Relaxed point defects in LiInZrHfS6 (C2)

Each is one defect in a periodic cell, named by the atoms that it adds and removes. Nearby atoms may have rearranged, and its site needn't be the most stable one. Unless it was free, the lattice is the bulk crystal's, which may come from another functional.

One interstitial Cu atom (CuHf5In5Li5S30Zr5), relaxed in r2SCAN+rVV10 with the lattice free:
51
Lattice="8.6421 -0.0004 -6.1134 -0.0014 11.0066 -0.0017 7.5261 16.5084 6.0535" pbc="T T T"
S 9.755 3.651 -4.692
S 9.722 7.37 -4.698
S 9.615 10.987 -4.679
S 6.552 1.926 -4.63
S 6.574 9.095 -4.634
Li 10.455 16.522 -3.179
Li 4.355 5.508 -3.061
Li 7.617 11.017 -3.046
Cu 13.062 16.502 -2.336
S 2.146 1.862 -1.472
S 2.282 5.485 -1.467
S 5.351 7.367 -1.453
S 2.103 9.164 -1.478
S 8.558 9.169 -1.5
S 5.472 10.99 -1.495
S 11.928 10.979 -1.547
S 8.594 12.859 -1.496
S 11.809 14.693 -1.484
S 8.68 16.491 -1.498
S 11.841 18.334 -1.482
S 5.324 3.656 -1.446
Hf 9.682 14.653 -0.066
Zr 9.683 18.378 -0.077
Hf 12.927 20.196 -0.074
Zr 12.916 23.823 -0.09
Hf 3.218 3.63 -0.016
Zr 3.211 7.391 -0.033
Hf 6.462 9.173 -0.022
In 3.239 11.007 0.001
In 9.694 11.004 -0.012
Zr 6.464 12.838 -0.023
In 6.462 16.511 -0.006
In 12.837 16.509 0.368
S 4.368 9.149 1.449
S 7.454 10.988 1.45
S 7.607 14.648 1.414
S 7.579 18.387 1.41
S 10.844 20.152 1.404
S 13.938 21.997 1.377
S 10.811 23.888 1.4
S 4.339 12.877 1.451
S 4.206 16.499 1.495
S 10.585 16.494 1.476
Li 5.38 11.01 3.013
Li 8.557 16.523 3.024
S 6.549 16.495 4.551
S 6.376 20.137 4.567
S 6.404 23.9 4.564
Zr 7.538 18.356 6.022
In 7.522 22.011 5.971
Hf 7.524 25.671 6.025
